Relaxed point defects in OsSbS (P21/c)

Each is one defect in a periodic cell, named by the atoms that it adds and removes. Nearby atoms may have rearranged, and its site needn't be the most stable one. Unless it was free, the lattice is the bulk crystal's, which may come from another functional.

Sb in place of one S atom (Os24S23Sb25, charge +1), loosely relaxed in r2SCAN+rVV10:
72
Lattice="1.6249 0 11.6005 8.5231 -6.1481 -5.7751 8.5231 6.1481 -5.7751" pbc="T T T"
S 11.444 0.822 -7.646
Os 13.591 -0.076 -7.535
Os 10.834 -3.126 -7.049
Os 10.809 2.99 -6.924
S 12.981 -2.255 -6.846
Sb 9.748 -0.792 -6.542
Sb 15.936 -0.807 -6.482
Sb 13.519 0.802 -5.034
Sb 10.176 -3.867 -4.751
S 10.301 2.25 -4.761
Os 12.552 -2.954 -4.639
Os 12.449 3.158 -4.631
Os 9.656 0.115 -4.033
Os 15.888 0.093 -3.994
S 11.824 -0.803 -3.938
Sb 8.531 3.779 -3.672
Sb 8.458 -2.175 -3.556
Sb 6.116 -3.869 -2.147
Sb 12.363 -3.853 -2.145
Sb 6.12 2.276 -2.144
Sb 12.366 2.268 -2.143
S 2.909 0.824 -1.88
S 9.101 -5.337 -1.774
Os 5.057 -0.083 -1.754
S 9.13 0.815 -1.83
S 15.372 0.82 -1.811
Os 11.282 -0.083 -1.75
Os 17.534 -0.083 -1.688
Os 8.461 -3.143 -1.103
Os 8.496 2.998 -1.129
S 4.432 -2.252 -1.046
S 10.632 -2.265 -1.042
S 10.658 3.869 -1.018
Sb 1.215 -0.811 -0.718
Sb 7.412 -0.789 -0.711
Sb 13.654 -0.794 -0.731
Sb 5.009 0.821 0.727
Sb 11.204 0.798 0.746
Sb 17.417 0.776 0.824
S 7.973 -3.879 1.08
S 7.993 2.266 1.064
S 14.188 2.269 1.069
Os 10.125 -2.981 1.153
Os 10.149 3.16 1.159
Os 7.352 0.094 1.764
Os 13.572 0.094 1.759
S 3.307 -0.841 1.853
S 9.504 -0.808 1.865
S 15.712 -0.82 1.882
Os 1.137 -0.05 1.895
S 9.512 5.343 1.877
Sb 12.488 -2.244 2.113
Sb 6.285 -2.268 2.174
Sb 6.323 3.894 2.177
Sb 12.5 3.881 2.186
Sb 10.066 -3.871 3.646
Sb 10.066 2.269 3.654
S 6.836 0.816 3.947
Os 2.743 -0.074 4.02
Os 8.991 -0.086 4.06
Os 6.194 -3.159 4.654
Os 6.207 2.987 4.655
S 8.359 -2.269 4.772
S 8.355 3.882 4.758
Sb 5.123 -0.796 5.051
Sb 2.676 0.815 6.53
Sb 8.901 0.791 6.54
S 5.668 2.265 6.843
Os 7.826 3.145 6.948
Os 7.797 -2.973 6.966
Os 5.037 0.088 7.542
S 7.177 -0.809 7.646

Sb in place of one S atom (Os24S23Sb25, charge -1), loosely relaxed in r2SCAN+rVV10:
72
Lattice="1.6249 0 11.6005 8.5231 -6.1481 -5.7751 8.5231 6.1481 -5.7751" pbc="T T T"
S 11.445 0.821 -7.648
Os 13.599 -0.078 -7.534
Os 10.837 -3.112 -7.048
S 12.984 -2.254 -6.852
Os 10.807 2.994 -6.931
Sb 9.749 -0.791 -6.537
Sb 15.95 -0.801 -6.492
Sb 13.52 0.812 -5.038
Sb 10.218 -3.886 -4.715
S 10.299 2.251 -4.743
Os 12.559 -2.93 -4.643
Os 12.443 3.166 -4.623
Os 9.647 0.117 -4.036
Os 15.886 0.091 -4.004
S 11.819 -0.794 -3.94
Sb 8.48 -2.178 -3.568
Sb 8.553 3.803 -3.61
Sb 6.123 -3.874 -2.156
Sb 12.362 -3.868 -2.163
Sb 6.125 2.274 -2.15
Sb 12.355 2.276 -2.135
S 2.905 0.833 -1.88
S 9.115 -5.355 -1.815
S 9.129 0.818 -1.831
S 15.365 0.818 -1.82
Os 5.055 -0.083 -1.747
Os 11.283 -0.081 -1.743
Os 17.525 -0.079 -1.706
Os 8.466 -3.15 -1.106
Os 8.488 2.973 -1.115
S 4.432 -2.256 -1.041
S 10.632 -2.269 -1.05
S 10.646 3.88 -1.025
Sb 1.198 -0.816 -0.727
Sb 7.414 -0.791 -0.715
Sb 13.649 -0.797 -0.731
Sb 4.995 0.826 0.736
Sb 11.207 0.799 0.751
Sb 17.409 0.78 0.797
S 7.977 -3.882 1.071
S 7.994 2.259 1.079
S 14.193 2.269 1.072
Os 10.128 -2.984 1.155
Os 10.147 3.152 1.174
Os 1.07 -0.033 1.798
Os 7.345 0.085 1.771
Os 13.573 0.097 1.751
S 3.262 -0.821 1.859
S 9.501 -0.812 1.869
S 15.714 -0.824 1.878
S 9.512 5.335 1.872
Sb 12.495 -2.255 2.117
Sb 6.277 -2.271 2.17
Sb 6.324 3.886 2.186
Sb 12.503 3.881 2.186
Sb 10.073 -3.866 3.651
Sb 10.066 2.275 3.661
S 6.835 0.817 3.96
Os 2.764 -0.095 4.059
Os 8.995 -0.081 4.066
Os 6.196 -3.161 4.648
Os 6.208 2.991 4.655
S 8.358 -2.265 4.771
S 8.36 3.886 4.77
Sb 5.124 -0.803 5.057
Sb 2.68 0.807 6.532
Sb 8.905 0.801 6.546
S 5.673 2.261 6.837
Os 7.799 -2.974 6.964
Os 7.828 3.142 6.957
Os 5.043 0.086 7.543
S 7.184 -0.809 7.653

S in place of one Os atom (Os23S25Sb24, charge +2), relaxed in r2SCAN+rVV10:
72
Lattice="1.6249 0 11.6005 8.5231 -6.1481 -5.7751 8.5231 6.1481 -5.7751" pbc="T T T"
S 11.464 0.83 -7.622
Os 13.625 -0.065 -7.516
Os 10.835 -3.104 -6.93
Os 10.813 3.007 -6.907
S 12.982 -2.224 -6.81
Sb 9.755 -0.764 -6.515
Sb 15.997 -0.769 -6.497
Sb 13.536 0.812 -5.021
S 10.299 -3.782 -4.779
S 10.347 2.247 -4.729
Os 12.453 -2.955 -4.618
Os 12.475 3.172 -4.586
Os 9.67 0.113 -4.016
Os 15.886 0.095 -3.996
S 11.825 -0.79 -3.912
Sb 8.632 -2.278 -3.605
Sb 8.515 3.639 -3.643
Sb 6.186 -3.862 -2.118
Sb 12.364 -3.854 -2.132
Sb 6.119 2.276 -2.112
Sb 12.384 2.277 -2.108
S 9.154 0.809 -1.813
S 15.341 0.83 -1.836
S 2.954 0.856 -1.803
Os 5.07 -0.088 -1.703
Os 11.305 -0.072 -1.719
Os 17.519 -0.075 -1.732
S 9.255 -5.311 -1.59
Os 8.541 -3.148 -1.081
Os 8.521 3.009 -1.129
S 4.465 -2.262 -1.009
S 10.681 -2.244 -1.01
S 10.686 3.891 -1.014
Sb 7.445 -0.787 -0.701
Sb 13.656 -0.796 -0.703
Sb 17.223 0.792 0.666
Sb 4.993 0.807 0.787
Sb 11.226 0.81 0.768
S 8.004 -3.861 1.104
S 8.003 2.278 1.069
S 14.223 2.274 1.096
Os 10.159 -2.962 1.188
Os 10.16 3.172 1.163
S 0.689 -0.221 1.46
Os 7.382 0.107 1.776
Os 13.592 0.104 1.787
S 9.508 5.348 1.843
S 9.531 -0.79 1.887
S 15.715 -0.844 1.905
S 3.44 -0.825 2.007
Sb 6.323 -2.256 2.197
Sb 12.521 -2.251 2.184
Sb 6.292 3.89 2.173
Sb 12.529 3.867 2.181
Sb 10.079 -3.84 3.669
Sb 10.071 2.271 3.653
S 6.847 0.824 3.963
Os 2.826 -0.076 4.103
Os 9.008 -0.074 4.076
Os 6.22 -3.144 4.685
Os 6.203 2.991 4.664
S 8.343 3.872 4.744
S 8.375 -2.245 4.787
Sb 5.172 -0.785 5.115
Sb 2.72 0.834 6.588
Sb 8.907 0.77 6.565
S 5.676 2.26 6.86
Os 7.867 -2.981 6.992
Os 7.827 3.138 6.96
Os 5.066 0.086 7.6
S 7.215 -0.815 7.706
Sb 2.82 -0.84 10.661

S in place of one Os atom (Os23S25Sb24, charge +4), relaxed in r2SCAN+rVV10:
72
Lattice="1.6249 0 11.6005 8.5231 -6.1481 -5.7751 8.5231 6.1481 -5.7751" pbc="T T T"
S 11.454 0.817 -7.638
Os 13.626 -0.045 -7.514
Os 10.838 -3.105 -6.927
Os 10.843 2.994 -6.874
S 12.981 -2.219 -6.818
Sb 9.743 -0.772 -6.517
Sb 15.987 -0.785 -6.489
Sb 13.533 0.815 -5.008
S 10.294 -3.784 -4.781
S 10.296 2.229 -4.728
Os 12.445 -2.942 -4.632
Os 12.41 3.211 -4.628
Os 9.666 0.097 -4.01
Os 15.88 0.095 -3.993
S 11.821 -0.785 -3.906
Sb 8.63 -2.284 -3.606
Sb 8.498 3.646 -3.63
Sb 6.194 -3.862 -2.118
Sb 12.368 -3.849 -2.14
Sb 6.116 2.283 -2.116
Sb 12.367 2.275 -2.119
S 9.15 0.805 -1.813
S 15.34 0.829 -1.831
S 2.948 0.858 -1.808
Os 5.068 -0.077 -1.713
Os 11.303 -0.071 -1.723
Os 17.519 -0.075 -1.733
S 9.266 -5.306 -1.548
Os 8.564 -3.172 -1.068
Os 8.522 3.002 -1.122
S 4.475 -2.251 -1.032
S 10.693 -2.243 -1.011
S 10.681 3.886 -1.023
Sb 7.451 -0.787 -0.717
Sb 13.658 -0.799 -0.704
Sb 17.226 0.791 0.664
Sb 5.017 0.829 0.777
Sb 11.231 0.813 0.763
S 7.998 -3.866 1.107
S 8.008 2.28 1.072
S 14.225 2.274 1.096
Os 10.149 -2.955 1.18
Os 10.165 3.179 1.164
S 0.707 -0.231 1.492
Os 7.381 0.103 1.771
Os 13.595 0.105 1.789
S 9.509 5.349 1.846
S 9.539 -0.782 1.891
S 15.718 -0.844 1.907
S 3.562 -0.851 2.062
Sb 6.336 -2.259 2.191
Sb 12.522 -2.25 2.183
Sb 6.293 3.886 2.173
Sb 12.533 3.865 2.186
Sb 10.071 -3.833 3.672
Sb 10.071 2.27 3.658
S 6.846 0.824 3.961
Os 2.82 -0.08 4.07
Os 9.006 -0.076 4.072
Os 6.206 -3.144 4.679
Os 6.206 2.987 4.662
S 8.346 3.869 4.744
S 8.366 -2.246 4.784
Sb 5.172 -0.784 5.115
Sb 2.712 0.849 6.608
Sb 8.897 0.77 6.564
S 5.671 2.262 6.855
Os 7.87 -2.984 6.99
Os 7.822 3.14 6.957
Os 5.056 0.084 7.599
S 7.211 -0.814 7.698
Sb 2.821 -0.84 10.657

S in place of one Os atom (Os23S25Sb24, charge -2), relaxed in r2SCAN+rVV10:
72
Lattice="1.6249 0 11.6005 8.5231 -6.1481 -5.7751 8.5231 6.1481 -5.7751" pbc="T T T"
S 11.48 0.813 -7.645
Os 13.642 -0.086 -7.542
Os 10.869 -3.114 -6.957
Os 10.856 2.962 -6.931
S 13.01 -2.25 -6.834
Sb 9.775 -0.797 -6.538
Sb 15.996 -0.806 -6.493
Sb 13.564 0.795 -5.046
S 10.355 -3.855 -4.831
S 10.389 2.139 -4.772
Os 12.484 -2.978 -4.638
Os 12.512 3.126 -4.634
Os 9.707 0.027 -4.038
Os 15.898 0.073 -3.999
S 11.854 -0.828 -3.929
S 8.733 -5.915 -3.73
Sb 8.643 3.819 -3.748
Sb 8.644 -2.347 -3.64
Sb 6.177 2.28 -2.155
Sb 6.196 -3.87 -2.15
Sb 12.378 -3.893 -2.146
Sb 12.387 2.278 -2.145
S 2.937 0.807 -1.859
S 9.172 0.811 -1.863
S 15.363 0.81 -1.851
Os 5.107 -0.077 -1.738
Os 11.321 -0.087 -1.733
Os 17.545 -0.113 -1.705
S 9.266 -5.333 -1.488
Os 8.534 3.002 -1.162
Os 8.536 -3.149 -1.073
S 4.472 -2.263 -1.047
S 10.682 -2.26 -1.016
S 10.705 3.885 -1.021
Sb 7.457 -0.789 -0.73
Sb 13.666 -0.813 -0.725
Sb 1.257 -0.825 -0.51
Sb 17.132 0.823 0.643
Sb 4.962 0.75 0.773
Sb 11.227 0.808 0.751
S 8.015 2.26 1.029
S 8.008 -3.864 1.11
S 14.187 2.292 1.086
Os 10.177 -2.977 1.203
Os 10.172 3.158 1.171
S 3.238 -0.816 1.847
Os 7.386 0.093 1.758
Os 13.568 0.08 1.765
S 15.688 -0.856 1.875
S 9.532 -0.803 1.868
S 9.544 5.334 1.885
Sb 6.299 -2.254 2.179
Sb 12.535 -2.276 2.166
Sb 6.321 3.859 2.155
Sb 12.511 3.913 2.224
Sb 10.117 -3.896 3.674
Sb 10.103 2.284 3.664
S 6.874 0.812 3.953
Os 9.036 -0.077 4.063
Os 2.839 -0.079 4.152
Os 6.218 2.98 4.635
Os 6.226 -3.155 4.66
S 8.388 -2.257 4.766
S 8.383 3.864 4.758
Sb 5.176 -0.8 5.07
Sb 2.736 0.813 6.584
Sb 8.961 0.788 6.561
S 5.708 2.249 6.838
Os 7.832 -2.97 6.958
Os 7.839 3.148 6.958
Os 5.11 0.089 7.558
S 7.25 -0.794 7.674

S in place of one Os atom (Os23S25Sb24, charge -4), relaxed in r2SCAN+rVV10:
72
Lattice="1.6249 0 11.6005 8.5231 -6.1481 -5.7751 8.5231 6.1481 -5.7751" pbc="T T T"
Os 13.617 -0.115 -7.554
S 11.477 0.804 -7.637
Os 10.863 -3.139 -6.956
Os 10.849 2.977 -6.946
S 13.005 -2.27 -6.84
Sb 9.778 -0.81 -6.534
Sb 15.988 -0.805 -6.486
Sb 13.556 0.799 -5.065
S 10.35 -3.909 -4.827
S 10.357 2.185 -4.771
Os 12.483 -2.996 -4.644
Os 12.51 3.119 -4.64
Os 9.702 0.034 -4.044
Os 15.87 0.063 -4.001
S 11.848 -0.832 -3.941
Sb 8.646 3.979 -3.75
Sb 8.651 -2.366 -3.638
S 8.413 -5.731 -3.463
Sb 6.291 -3.964 -2.219
Sb 6.195 2.278 -2.173
Sb 12.389 2.278 -2.155
Sb 12.39 -3.914 -2.149
S 2.95 0.789 -1.866
S 9.17 0.822 -1.876
S 15.35 0.803 -1.853
Os 17.51 -0.127 -1.755
Os 5.126 -0.078 -1.742
Os 11.317 -0.089 -1.743
S 9.314 -5.365 -1.253
Os 8.54 3.019 -1.179
Os 8.543 -3.143 -1.051
S 4.495 -2.292 -1.07
S 10.684 -2.263 -1.014
S 10.734 3.891 -1.02
Sb 7.46 -0.797 -0.733
Sb 13.656 -0.816 -0.729
Sb 1.268 -0.818 -0.509
Sb 17.132 0.816 0.581
Sb 11.219 0.808 0.739
Sb 4.952 0.728 0.772
S 8.014 2.26 1.015
S 7.997 -3.858 1.119
S 14.188 2.289 1.083
Os 10.182 -2.977 1.217
Os 10.172 3.153 1.162
S 3.211 -0.801 1.81
S 15.656 -0.848 1.846
Os 7.385 0.093 1.753
Os 13.539 0.069 1.765
S 9.532 -0.803 1.866
S 9.545 5.335 1.869
Sb 6.308 3.856 2.147
Sb 12.532 -2.285 2.172
Sb 6.285 -2.249 2.178
Sb 12.517 3.922 2.217
Sb 10.114 -3.914 3.668
Sb 10.114 2.287 3.653
S 6.898 0.818 3.955
Os 9.055 -0.074 4.057
Os 2.942 -0.096 4.206
Os 6.226 -3.161 4.648
Os 6.223 2.983 4.629
S 8.387 3.865 4.736
S 8.392 -2.258 4.752
Sb 5.22 -0.8 5.069
Sb 2.767 0.81 6.591
Sb 8.977 0.806 6.556
S 5.726 2.247 6.836
Os 7.83 -2.972 6.928
Os 7.854 3.165 6.945
Os 5.149 0.088 7.561
S 7.283 -0.802 7.674

S in place of one Os atom (Os23S25Sb24, charge +3, atomic moments summing to 0.9 μB), relaxed in r2SCAN+rVV10:
72
Lattice="1.6249 0 11.6005 8.5231 -6.1481 -5.7751 8.5231 6.1481 -5.7751" pbc="T T T"
S 11.458 0.823 -7.631
Os 13.624 -0.057 -7.514
Os 10.832 -3.104 -6.928
Os 10.828 3.002 -6.892
S 12.978 -2.223 -6.811
Sb 9.749 -0.767 -6.514
Sb 15.991 -0.777 -6.492
Sb 13.537 0.811 -5.012
S 10.296 -3.784 -4.779
S 10.315 2.238 -4.732
Os 12.45 -2.95 -4.621
Os 12.438 3.191 -4.615
Os 9.665 0.106 -4.013
Os 15.884 0.095 -3.993
S 11.822 -0.787 -3.91
Sb 8.632 -2.28 -3.606
Sb 8.507 3.643 -3.634
Sb 6.19 -3.864 -2.118
Sb 12.366 -3.85 -2.133
Sb 6.118 2.282 -2.112
Sb 12.374 2.28 -2.115
S 9.153 0.808 -1.812
S 15.34 0.829 -1.833
S 2.952 0.859 -1.805
Os 5.071 -0.082 -1.709
Os 11.305 -0.07 -1.721
Os 17.52 -0.076 -1.73
S 9.259 -5.306 -1.568
Os 8.552 -3.16 -1.075
Os 8.523 3.006 -1.124
S 4.469 -2.255 -1.027
S 10.687 -2.242 -1.011
S 10.684 3.892 -1.015
Sb 7.449 -0.786 -0.709
Sb 13.658 -0.801 -0.703
Sb 17.225 0.792 0.667
Sb 5.008 0.821 0.781
Sb 11.229 0.812 0.767
S 8.003 -3.865 1.106
S 8.006 2.278 1.071
S 14.224 2.275 1.095
Os 10.155 -2.96 1.182
Os 10.162 3.175 1.165
S 0.701 -0.227 1.478
Os 7.382 0.104 1.772
Os 13.594 0.105 1.788
S 9.509 5.347 1.847
S 9.535 -0.788 1.887
S 15.717 -0.844 1.907
S 3.508 -0.837 2.037
Sb 6.33 -2.258 2.191
Sb 12.522 -2.251 2.185
Sb 6.293 3.887 2.174
Sb 12.531 3.867 2.181
Sb 10.074 -3.838 3.668
Sb 10.07 2.27 3.656
S 6.845 0.822 3.96
Os 2.821 -0.075 4.088
Os 9.006 -0.076 4.072
Os 6.214 -3.144 4.681
Os 6.206 2.987 4.664
S 8.345 3.87 4.745
S 8.371 -2.246 4.785
Sb 5.17 -0.786 5.115
Sb 2.716 0.839 6.597
Sb 8.901 0.769 6.563
S 5.674 2.263 6.859
Os 7.868 -2.983 6.991
Os 7.826 3.139 6.959
Os 5.062 0.086 7.599
S 7.213 -0.815 7.701
Sb 2.822 -0.838 10.659

S in place of one Os atom (Os23S25Sb24, charge -3, atomic moments summing to 0.8 μB), relaxed in r2SCAN+rVV10:
72
Lattice="1.6249 0 11.6005 8.5231 -6.1481 -5.7751 8.5231 6.1481 -5.7751" pbc="T T T"
Os 13.63 -0.101 -7.551
S 11.479 0.804 -7.64
Os 10.867 -3.132 -6.956
Os 10.855 2.965 -6.943
S 13.008 -2.261 -6.839
Sb 9.775 -0.807 -6.536
Sb 15.99 -0.808 -6.489
Sb 13.559 0.799 -5.058
S 10.354 -3.887 -4.826
S 10.363 2.17 -4.775
Os 12.485 -2.985 -4.643
Os 12.506 3.128 -4.64
Os 9.705 0.032 -4.044
Os 15.884 0.068 -3.997
S 11.85 -0.828 -3.939
Sb 8.644 3.933 -3.757
Sb 8.651 -2.361 -3.636
S 8.513 -5.787 -3.543
Sb 6.251 -3.919 -2.187
Sb 12.385 -3.902 -2.151
Sb 6.188 2.28 -2.17
Sb 12.388 2.272 -2.155
S 2.945 0.793 -1.863
S 9.17 0.816 -1.874
S 15.357 0.805 -1.852
Os 5.121 -0.079 -1.743
Os 11.318 -0.091 -1.74
Os 17.532 -0.126 -1.734
S 9.312 -5.357 -1.29
Os 8.538 3.011 -1.175
Os 8.541 -3.146 -1.055
S 4.486 -2.281 -1.063
S 10.684 -2.263 -1.013
S 10.72 3.882 -1.027
Sb 7.461 -0.795 -0.733
Sb 13.66 -0.814 -0.728
Sb 1.264 -0.834 -0.51
Sb 17.13 0.815 0.604
Sb 11.222 0.807 0.742
Sb 4.959 0.742 0.766
S 8.015 2.26 1.018
S 8.001 -3.857 1.12
S 14.188 2.29 1.083
Os 10.182 -2.976 1.215
Os 10.173 3.157 1.161
S 3.225 -0.802 1.834
Os 7.384 0.094 1.753
Os 13.55 0.074 1.765
S 15.667 -0.853 1.856
S 9.531 -0.802 1.866
S 9.543 5.334 1.869
Sb 6.316 3.859 2.15
Sb 12.534 -2.281 2.17
Sb 6.289 -2.25 2.177
Sb 12.515 3.917 2.218
Sb 10.118 -3.908 3.674
Sb 10.108 2.282 3.654
S 6.886 0.815 3.953
Os 9.043 -0.077 4.058
Os 2.895 -0.091 4.172
Os 6.22 2.98 4.63
Os 6.223 -3.158 4.652
S 8.386 3.862 4.742
S 8.39 -2.26 4.756
Sb 5.201 -0.8 5.071
Sb 2.758 0.814 6.592
Sb 8.971 0.798 6.558
S 5.719 2.249 6.837
Os 7.832 -2.973 6.939
Os 7.849 3.159 6.947
Os 5.134 0.089 7.557
S 7.27 -0.802 7.671

S in place of one Sb atom (Os24S25Sb23, charge -1), loosely relaxed in r2SCAN+rVV10:
72
Lattice="1.6249 0 11.6005 8.5231 -6.1481 -5.7751 8.5231 6.1481 -5.7751" pbc="T T T"
S 11.439 0.781 -7.605
Os 13.609 -0.088 -7.517
Os 10.856 -3.183 -6.955
Os 10.807 2.964 -6.915
S 12.991 -2.276 -6.834
Sb 9.724 -0.864 -6.471
Sb 15.979 -0.786 -6.508
Sb 13.505 0.774 -5.021
S 10.342 -3.9 -4.759
Os 12.494 -3.013 -4.651
S 10.29 2.198 -4.713
Os 12.451 3.133 -4.61
Os 9.581 0.023 -3.977
Os 15.889 0.09 -4.015
S 11.772 -0.857 -3.918
Sb 8.604 3.852 -3.621
S 8.446 -2.181 -3.488
Sb 12.369 -3.874 -2.154
Sb 6.129 -3.867 -2.127
Sb 6.156 2.269 -2.149
Sb 12.375 2.259 -2.118
S 9.15 -5.314 -1.876
S 2.924 0.804 -1.86
S 9.133 0.805 -1.804
S 15.385 0.82 -1.811
Os 5.071 -0.089 -1.74
Os 11.293 -0.103 -1.722
Os 17.535 -0.072 -1.7
Os 8.468 -3.116 -1.17
S 10.653 -2.273 -1.053
Os 8.511 2.987 -1.118
S 4.425 -2.269 -1.026
S 10.669 3.886 -1.023
Sb 1.223 -0.813 -0.738
Sb 7.424 -0.791 -0.723
Sb 13.667 -0.797 -0.705
Sb 5.013 0.788 0.748
Sb 11.235 0.804 0.764
S 8.005 -3.868 1.016
S 8.004 2.267 1.076
S 14.266 2.284 1.101
Os 10.159 -2.987 1.156
Os 10.163 3.161 1.179
Os 1.171 0.056 1.738
Os 7.37 0.083 1.775
Os 13.601 0.093 1.784
S 3.309 -0.831 1.86
S 9.524 -0.811 1.872
S 15.767 -0.795 1.884
S 9.52 5.341 1.879
Sb 6.299 -2.28 2.171
Sb 12.52 -2.266 2.178
Sb 6.301 3.885 2.176
Sb 12.523 3.877 2.2
Sb 10.085 -3.868 3.658
Sb 10.073 2.263 3.664
Os 2.783 -0.082 4.05
S 6.855 0.817 3.962
Os 9.012 -0.091 4.074
Os 6.229 -3.157 4.666
Os 6.216 2.994 4.66
S 8.387 -2.262 4.798
S 8.373 3.887 4.773
Sb 5.148 -0.798 5.064
Sb 2.699 0.805 6.533
Sb 8.972 -5.304 6.578
Sb 8.904 0.785 6.566
S 5.699 2.269 6.854
Os 7.861 -2.941 7.04
Os 7.857 3.156 6.962
Os 5.059 0.083 7.551
S 7.206 -0.801 7.686

S in place of one Sb atom (Os24S25Sb23, charge -3), loosely relaxed in r2SCAN+rVV10:
72
Lattice="1.6249 0 11.6005 8.5231 -6.1481 -5.7751 8.5231 6.1481 -5.7751" pbc="T T T"
S 11.445 0.785 -7.603
Os 13.619 -0.087 -7.515
Os 10.847 -3.181 -6.946
Os 10.814 2.978 -6.923
S 12.984 -2.278 -6.834
Sb 9.713 -0.871 -6.453
Sb 15.984 -0.787 -6.509
Sb 13.515 0.78 -5.025
S 10.306 -3.871 -4.734
S 10.304 2.221 -4.726
Os 12.492 -3.014 -4.648
Os 12.454 3.144 -4.622
Os 9.648 0.059 -3.968
Os 15.89 0.083 -4.018
S 11.783 -0.85 -3.926
Sb 8.606 3.86 -3.628
S 8.383 -1.974 -3.349
Sb 6.162 -3.874 -2.153
Sb 12.369 -3.876 -2.155
Sb 6.16 2.262 -2.148
Sb 12.375 2.259 -2.132
S 9.159 -5.31 -1.869
S 2.921 0.806 -1.86
S 9.147 0.821 -1.813
S 15.371 0.816 -1.825
Os 5.074 -0.093 -1.736
Os 11.313 -0.091 -1.717
Os 17.529 -0.076 -1.694
Os 8.518 -3.153 -1.126
S 10.663 -2.276 -1.055
Os 8.513 2.994 -1.121
S 4.444 -2.273 -1.037
S 10.67 3.885 -1.022
Sb 7.439 -0.819 -0.77
Sb 1.222 -0.806 -0.742
Sb 13.671 -0.802 -0.703
Sb 5.016 0.784 0.742
Sb 11.23 0.8 0.766
Sb 17.479 0.854 0.811
S 8.009 -3.884 1.019
S 8.001 2.267 1.066
S 14.234 2.263 1.068
Os 10.165 -2.998 1.17
Os 10.155 3.159 1.184
Os 1.166 0.058 1.731
Os 7.378 0.089 1.759
Os 13.588 0.081 1.789
S 3.306 -0.828 1.853
S 9.524 -0.815 1.872
S 15.759 -0.805 1.886
S 9.521 5.335 1.886
Sb 6.316 -2.276 2.159
Sb 12.52 -2.273 2.183
Sb 6.299 3.882 2.172
Sb 12.528 3.856 2.186
Sb 10.073 -3.864 3.666
Sb 10.077 2.259 3.67
S 6.851 0.808 3.949
Os 2.786 -0.085 4.051
Os 9.009 -0.081 4.079
Os 6.187 -3.174 4.612
Os 6.214 2.987 4.657
S 8.415 -2.279 4.834
S 8.37 3.886 4.777
Sb 5.148 -0.813 5.058
Sb 2.705 0.803 6.534
Sb 8.913 0.773 6.572
S 5.704 2.257 6.856
Os 7.762 -2.996 7.026
Os 7.863 3.152 6.965
Os 5.055 0.076 7.54
S 7.197 -0.834 7.682

S in place of one Sb atom (Os24S25Sb23, charge -2, atomic moments summing to 0.9 μB), loosely relaxed in r2SCAN+rVV10:
72
Lattice="1.6249 0 11.6005 8.5231 -6.1481 -5.7751 8.5231 6.1481 -5.7751" pbc="T T T"
S 11.438 0.784 -7.614
Os 13.606 -0.091 -7.512
Os 10.85 -3.182 -6.949
Os 10.807 2.97 -6.917
S 12.985 -2.279 -6.83
Sb 9.72 -0.866 -6.457
Sb 15.979 -0.781 -6.515
Sb 13.51 0.778 -5.019
S 10.325 -3.902 -4.75
S 10.291 2.21 -4.721
Os 12.49 -3.016 -4.647
Os 12.444 3.136 -4.616
Os 9.63 0.064 -3.975
Os 15.896 0.081 -4.022
S 11.78 -0.852 -3.922
Sb 8.596 3.853 -3.625
S 8.394 -2.042 -3.394
Sb 12.371 -3.874 -2.153
Sb 6.142 -3.875 -2.109
Sb 6.154 2.268 -2.148
Sb 12.367 2.263 -2.126
S 9.155 -5.306 -1.883
S 2.917 0.808 -1.863
S 9.135 0.822 -1.808
S 15.372 0.822 -1.834
Os 5.064 -0.085 -1.736
Os 11.294 -0.093 -1.724
Os 17.526 -0.07 -1.702
Os 8.506 -3.122 -1.15
Os 8.509 2.997 -1.118
S 4.429 -2.268 -1.025
S 10.669 -2.266 -1.042
S 10.664 3.892 -1.027
Sb 1.218 -0.812 -0.747
Sb 7.429 -0.799 -0.746
Sb 13.67 -0.797 -0.711
Sb 5.016 0.789 0.75
Sb 11.239 0.802 0.765
Sb 17.489 0.843 0.812
S 8.009 -3.878 1.015
S 8.008 2.266 1.074
S 14.28 2.279 1.068
Os 10.165 -2.995 1.158
Os 10.163 3.159 1.174
Os 1.17 0.044 1.732
Os 7.376 0.085 1.762
Os 13.601 0.086 1.779
S 3.312 -0.833 1.856
S 9.525 -0.814 1.874
S 15.764 -0.806 1.89
S 9.525 5.334 1.882
Sb 6.306 -2.279 2.153
Sb 12.521 -2.267 2.186
Sb 12.542 3.847 2.187
Sb 6.299 3.88 2.169
Sb 10.07 -3.856 3.67
Sb 10.077 2.263 3.664
Os 2.783 -0.079 4.045
S 6.854 0.808 3.954
Os 9.014 -0.082 4.075
Os 6.181 -3.168 4.587
Os 6.22 2.99 4.658
S 8.398 -2.279 4.825
S 8.372 3.89 4.774
Sb 5.146 -0.814 5.055
Sb 2.703 0.797 6.535
Sb 8.91 0.772 6.571
S 5.694 2.257 6.847
Os 7.852 3.144 6.961
Os 7.854 -2.98 7.1
Os 5.062 0.072 7.553
S 7.202 -0.822 7.7
